Relaxed surfaces of TlPbRu2O7 (Imma)

Miller indices refer to the conventional cell with roughly a = 7.3 Å, b = 7.3 Å, c = 10.3 Å. A slab's termination, or an adsorbate's site, needn't be the most stable one. Unless it was free, the lattice is the bulk crystal's, which may come from another functional.

A (010) slab (56 O, 8 Pb, 16 Ru and 8 Tl atoms, net moment 1.1 μB), relaxed in r2SCAN with the first 36 atoms held:
88
Lattice="7.2742 0 0 0 10.3556 0 0 0 28.9686" pbc="T T F"
O 1.424 1.285 11.643
O 5.823 1.298 11.586
O 2.213 3.893 11.643
O 5.088 3.879 11.586
O 3.637 1.867 13.049
Ru 1.819 2.589 13.038
O 0 3.311 13.049
O 3.637 5.923 13.049
O 0 6.249 13.049
Pb 1.819 7.767 13.047
O 3.637 9.284 13.049
O 0 9.61 13.049
Ru 5.456 2.589 13.061
Pb 5.456 7.767 13.052
O 1.451 1.298 14.513
O 5.851 1.285 14.456
O 2.186 3.879 14.513
O 5.061 3.893 14.456
Tl 3.572 0 14.861
Ru 7.267 0 14.861
Tl 0.065 5.178 14.861
Ru 3.644 5.178 14.861
O 2.186 6.476 15.209
O 1.451 9.057 15.209
O 5.061 6.463 15.266
O 5.851 9.07 15.266
O 0 0.745 16.672
O 3.637 1.072 16.672
Pb 1.819 2.589 16.675
Pb 5.456 2.589 16.67
O 0 4.106 16.672
O 3.637 4.433 16.672
O 0 7.045 16.672
Ru 1.819 7.767 16.684
Ru 5.456 7.767 16.661
O 3.637 8.489 16.672
O 0.135 1.022 6.728
O 3.503 4.158 6.726
Tl 0.033 5.228 7.169
Tl 3.604 10.302 7.17
Ru 3.637 5.445 7.846
Ru 0 10.089 7.845
O 5.12 6.479 7.906
O 5.793 9.053 7.906
O 2.123 6.462 7.967
O 1.513 9.07 7.966
O 7.269 0.728 9.443
O 3.626 1.006 9.427
O 0.01 4.171 9.427
O 3.643 4.45 9.443
O 7.269 7.219 9.437
Ru 5.456 7.767 9.426
O 3.642 8.313 9.435
Ru 1.818 7.767 9.453
Pb 1.819 2.588 9.595
Pb 5.456 2.588 9.554
O 2.184 6.465 10.877
O 5.118 6.459 10.879
O 1.453 9.069 10.876
O 5.793 9.074 10.879
Tl 3.663 0.011 11.23
Tl 7.248 5.167 11.229
Ru 3.641 5.224 11.262
Ru 7.27 10.31 11.262
O 2.146 6.471 18.091
O 5.082 6.533 18.087
O 5.829 9.001 18.087
O 1.491 9.062 18.092
Tl 0.036 5.219 18.544
Tl 3.6 10.314 18.545
Ru 3.644 5.284 18.57
Ru 7.267 10.25 18.57
O 5.737 1.107 18.954
O 5.174 4.07 18.955
O 1.5 1.081 19.079
O 2.138 4.096 19.079
O 3.609 1.98 19.795
O 0.028 3.197 19.791
Ru 5.456 2.588 20.055
Pb 5.456 7.767 20.064
Ru 1.818 2.589 20.155
O 3.719 6.088 20.217
O 7.191 9.445 20.217
O 7.165 6.417 20.257
Pb 1.819 7.767 20.295
O 3.747 9.116 20.257
O 5.46 2.588 21.724
O 1.818 2.59 21.806

A (010) slab (56 O, 8 Pb, 16 Ru and 8 Tl atoms, net moment 2.4 μB), relaxed in r2SCAN:
88
Lattice="7.2742 0 0 0 10.3556 0 0 0 29.7218" pbc="T T F"
O 4.502 4.629 6.562
Tl 7.156 5.46 7.306
O 2.011 3.974 7.538
Ru 3.415 5.118 7.776
O 2.246 6.596 7.906
O 4.904 6.481 8.224
O 7.268 7.292 9.217
Pb 5.556 2.327 9.308
O 0.096 0.729 9.446
O 3.671 4.32 9.44
O 3.586 1.136 9.475
Pb 1.798 2.567 9.481
O 7.189 4.102 9.484
Ru 5.409 7.629 9.542
Ru 1.86 7.662 9.497
O 3.629 8.35 9.666
O 2.144 6.325 10.773
O 1.425 9.045 10.811
O 5.841 9.092 10.832
O 5.139 6.451 10.978
Tl 3.683 10.321 11.116
Ru 0.041 0.02 11.17
Tl 7.233 4.984 11.295
Ru 3.653 5.131 11.272
O 5.843 1.316 11.527
O 2.205 3.82 11.617
O 5.051 3.8 11.592
O 1.407 1.29 11.657
O 3.645 9.32 12.927
O 3.617 5.834 13.046
O 0.002 6.202 12.955
O 3.641 1.919 13.15
Ru 1.833 2.562 13.068
Ru 5.454 2.565 13.057
O 0.003 3.245 13.069
Pb 1.817 7.785 13.084
Pb 5.506 7.839 13.085
O 7.265 9.588 13.06
O 5.818 1.22 14.429
O 5.12 3.9 14.441
O 1.474 1.258 14.516
O 2.133 3.871 14.522
Tl 3.625 0.017 14.838
Tl 0.012 5.195 14.884
Ru 3.635 5.151 14.861
Ru 0.002 10.328 14.861
O 2.163 6.436 15.206
O 1.504 9.049 15.2
O 5.093 6.398 15.292
O 5.791 9.078 15.281
Pb 1.82 2.607 16.638
Pb 5.405 2.661 16.637
O 7.27 7.097 16.572
O 0.02 0.656 16.676
O 3.646 4.41 16.662
Ru 1.805 7.74 16.654
Ru 5.458 7.743 16.664
O 3.635 8.423 16.652
O 3.635 1.024 16.766
O 7.266 4.142 16.795
O 2.23 6.467 18.065
O 1.432 8.998 18.105
O 5.86 8.977 18.13
O 5.068 6.494 18.195
Tl 3.679 10.162 18.427
Ru 7.258 10.309 18.45
Tl 7.228 5.143 18.606
Ru 3.596 5.198 18.552
O 5.773 1.273 18.744
O 1.493 1.147 18.949
O 2.212 3.867 18.911
O 5.07 3.914 18.89
O 0.008 3.172 20.056
Ru 1.777 2.484 20.225
Ru 5.502 2.451 20.18
O 0.051 6.314 20.247
Pb 1.839 7.745 20.241
O 3.722 9.28 20.238
O 3.541 5.906 20.276
O 7.241 9.498 20.282
Pb 5.355 7.505 20.413
O 3.644 2.114 20.505
O 6.007 1.304 21.497
O 1.391 1.418 21.816
Ru 0.222 10.296 21.946
O 1.626 9.152 22.184
Tl 3.755 0.282 22.416
O 6.41 9.807 23.16

A (100) slab (56 O, 8 Pb, 16 Ru and 8 Tl atoms, net moment 1 μB), relaxed in r2SCAN with the first 36 atoms held:
88
Lattice="7.246 0 0 0 10.3556 0 0 0 28.9961" pbc="T T F"
O 0.348 3.879 11.609
O 3.218 3.893 11.637
O 4.028 6.463 11.637
O 6.898 6.476 11.609
Tl 0 0 12.996
Tl 3.623 0 13.125
O 5.435 1.072 13.061
O 1.812 1.867 13.061
O 5.435 4.433 13.061
Ru 0 5.178 13.067
Ru 3.623 5.178 13.054
O 1.812 5.923 13.061
O 5.435 8.489 13.061
O 1.812 9.284 13.061
O 0.405 3.893 14.484
O 3.275 3.879 14.512
O 3.971 6.476 14.512
O 6.841 6.463 14.484
Ru 1.8 2.589 14.879
Pb 5.437 2.589 14.879
Pb 1.809 7.767 14.879
Ru 5.446 7.767 14.879
O 3.275 1.298 15.246
O 3.971 9.057 15.246
O 0.405 1.285 15.274
O 6.841 9.07 15.274
Tl 3.623 5.178 16.633
Ru 0 0 16.691
Ru 3.623 0 16.704
O 5.435 0.745 16.698
O 1.812 3.311 16.698
O 5.435 4.106 16.698
O 1.812 6.249 16.698
O 5.435 7.045 16.698
O 1.812 9.61 16.698
Tl 0 5.178 16.763
O 2.186 3.458 6.54
O 5.058 6.896 6.542
Pb 5.443 2.173 7.376
Pb 1.802 8.183 7.376
Ru 1.789 2.419 7.825
Ru 5.456 7.937 7.825
O 0.381 1.243 7.867
O 6.864 9.112 7.868
O 3.296 1.332 8.063
O 3.949 9.025 8.063
O 5.796 3.734 8.856
O 1.45 6.621 8.856
O 5.447 0.775 9.325
Tl 3.623 5.178 9.255
O 1.798 9.58 9.325
Ru 0 0 9.44
O 1.677 3.336 9.436
O 5.569 7.02 9.436
Ru 3.623 0 9.494
Tl 0 5.178 9.626
O 3.218 1.249 10.917
O 0.367 1.279 10.883
O 4.027 9.107 10.916
O 6.879 9.076 10.883
Pb 5.457 2.608 11.113
Pb 1.79 7.748 11.113
Ru 1.843 2.602 11.265
Ru 5.403 7.754 11.265
O 0.34 1.28 18.106
O 3.267 1.282 18.087
O 3.979 9.072 18.087
O 6.906 9.076 18.107
Ru 1.84 2.457 18.588
Ru 5.406 7.896 18.585
Pb 5.471 2.475 18.664
Pb 1.776 7.879 18.66
O 0.336 3.722 19.024
O 3.316 3.701 19.016
O 3.932 6.647 19.004
O 6.909 6.63 19.019
O 5.452 4.516 19.935
O 1.795 5.837 19.921
Ru 3.623 5.178 20.091
Ru 0.001 5.178 20.153
O 1.826 1.749 20.261
O 5.415 8.598 20.261
Tl 7.244 10.349 20.392
Tl 3.621 10.353 20.419
O 5.651 1.235 20.556
O 1.593 9.11 20.558
O 0.008 5.182 21.812
O 3.619 5.188 21.766

A (101) slab (56 O, 8 Pb, 16 Ru and 8 Tl atoms), relaxed in r2SCAN with the first 36 atoms held:
88
Lattice="7.246 0 0 0 12.6552 0 0 0 24.8631" pbc="T T F"
O 5.435 0.61 10.831
O 0.348 4.431 10.818
O 3.218 4.458 10.833
O 1.812 6.937 10.831
O 3.971 10.758 10.818
O 6.841 10.785 10.833
Ru 3.623 0.004 11.265
Ru 1.823 3.164 11.259
Pb 5.432 3.164 11.259
Ru 0 6.331 11.265
Ru 3.623 6.324 11.254
Pb 1.809 9.491 11.259
Ru 5.446 9.491 11.259
Ru 0 12.651 11.254
O 0.348 1.897 11.701
O 3.218 1.87 11.685
O 5.435 5.718 11.688
O 3.971 8.224 11.701
O 6.841 8.198 11.685
O 1.812 12.045 11.688
O 1.812 3.618 13.162
O 0.405 6.094 13.163
O 3.275 6.099 13.193
O 5.435 9.946 13.162
O 4.028 12.422 13.163
O 6.898 12.427 13.193
O 5.435 2.967 13.62
O 1.812 9.295 13.62
Tl 0 2.053 14.182
Ru 1.8 5.254 14.236
Pb 5.437 5.254 14.236
Tl 3.623 8.381 14.182
Pb 1.814 11.582 14.236
Ru 5.423 11.582 14.236
Tl 3.623 2.128 14.289
Tl 0 8.455 14.289
O 5.421 5.79 7.333
O 1.798 12.118 7.333
O 3.244 1.925 7.399
O 0.402 1.961 7.358
O 4.025 8.289 7.358
O 6.867 8.252 7.399
O 1.8 5.059 7.528
O 5.423 11.387 7.528
Pb 5.403 1.007 8.222
Ru 1.77 1.093 8.21
Tl 3.575 4.18 8.155
Tl 7.202 4.316 8.25
Pb 1.78 7.335 8.222
Ru 5.393 7.42 8.21
Tl 7.198 10.508 8.155
Tl 3.579 10.644 8.25
O 5.39 3.351 8.849
O 1.767 9.678 8.849
O 3.289 0.19 9.381
O 0.398 0.254 9.419
O 6.912 6.518 9.381
O 4.021 6.582 9.419
O 1.816 2.681 9.461
O 5.439 9.009 9.461
O 1.747 1.286 15.204
O 5.37 7.613 15.204
O 5.466 0.64 15.251
O 0.368 4.342 15.253
O 3.278 4.383 15.259
O 1.843 6.968 15.251
O 3.991 10.669 15.252
O 6.901 10.711 15.259
O 3.975 2.313 16.945
O 5.425 4.784 16.934
O 0.352 8.641 16.945
O 1.802 11.111 16.934
Ru 5.447 0.986 17.122
O 6.787 2.371 17.146
Ru 0.04 4.237 17.121
Ru 3.579 4.257 17.129
Ru 1.824 7.313 17.122
O 3.164 8.699 17.146
Ru 3.663 10.565 17.121
Ru 7.202 10.584 17.129
O 0.378 6.102 17.443
O 4.001 12.429 17.443
Pb 1.852 1.16 17.47
Pb 5.475 7.487 17.47
O 1.812 3.691 17.611
O 3.154 6.068 17.57
O 5.435 10.019 17.611
O 6.777 12.395 17.57

A (011) slab (56 O, 8 Pb, 16 Ru and 8 Tl atoms), relaxed in r2SCAN with the first 36 atoms held:
88
Lattice="7.2742 0 0 0 12.639 0 0 0 24.853" pbc="T T F"
Pb 1.819 1.081 10.639
Pb 5.456 1.084 10.636
Tl 0.065 4.242 10.637
Ru 3.644 4.242 10.637
Pb 1.819 7.404 10.636
Pb 5.456 7.401 10.639
Ru 0.007 10.562 10.637
Tl 3.702 10.562 10.637
O 0 2.326 11.507
O 3.637 8.645 11.507
O 3.637 2.593 11.694
O 2.186 5.107 11.667
O 5.061 5.063 11.706
O 0 8.913 11.694
O 1.424 11.383 11.706
O 5.823 11.426 11.667
O 5.088 0.902 13.147
O 1.451 7.221 13.147
O 2.213 0.88 13.201
O 0 4.734 13.192
O 5.851 7.2 13.201
O 3.637 11.053 13.192
Ru 3.63 2.165 13.606
Tl 7.209 2.165 13.606
Ru 1.819 5.318 13.615
Ru 5.456 5.332 13.597
Tl 3.572 8.485 13.606
Ru 7.267 8.485 13.606
Ru 5.456 11.638 13.615
Ru 1.819 11.651 13.597
O 2.213 3.451 14.011
O 3.637 5.917 14.02
O 5.851 9.77 14.011
O 0 12.236 14.02
O 5.088 3.429 14.065
O 1.451 9.748 14.065
O 2.321 5.02 7.303
O 5.031 5.034 7.31
Tl 0.004 6.292 7.277
O 5.958 11.339 7.303
O 1.394 11.354 7.31
Tl 3.641 12.612 7.277
O 3.658 2.656 7.405
O 0.021 8.976 7.405
Ru 1.869 3.204 7.719
O 0.019 3.683 7.71
Ru 5.506 9.523 7.719
O 3.656 10.003 7.71
Ru 5.423 3.211 7.753
Ru 3.638 6.285 7.762
Ru 1.786 9.53 7.753
Ru 0.001 12.605 7.762
O 1.424 1.296 7.905
O 5.915 1.327 7.93
O 2.278 7.646 7.93
O 5.061 7.615 7.906
O 2.157 3.386 9.598
O 5.152 3.428 9.616
O 3.643 5.941 9.616
O 1.515 9.747 9.616
O 5.794 9.705 9.598
O 0.006 12.26 9.616
O 0.008 6.085 9.739
O 3.645 12.405 9.739
O 3.651 1.705 15.447
O 1.422 5.57 15.445
O 0.013 8.025 15.447
O 5.059 11.89 15.445
O 5.819 5.535 15.464
O 2.182 11.855 15.464
O 0.005 2.06 15.698
O 3.643 8.379 15.698
Tl 0.086 0.17 16.557
Pb 1.854 3.416 16.644
Tl 3.724 6.49 16.557
Pb 5.491 9.736 16.644
Ru 3.671 0.147 16.672
Pb 5.442 3.415 16.661
Ru 0.034 6.466 16.672
Pb 1.805 9.735 16.661
O 3.636 4.648 17.38
O 7.273 10.968 17.38
O 2.23 0.897 17.509
O 0.012 4.783 17.486
O 5.867 7.216 17.509
O 3.649 11.102 17.486
O 5.04 0.896 17.565
O 1.403 7.215 17.565
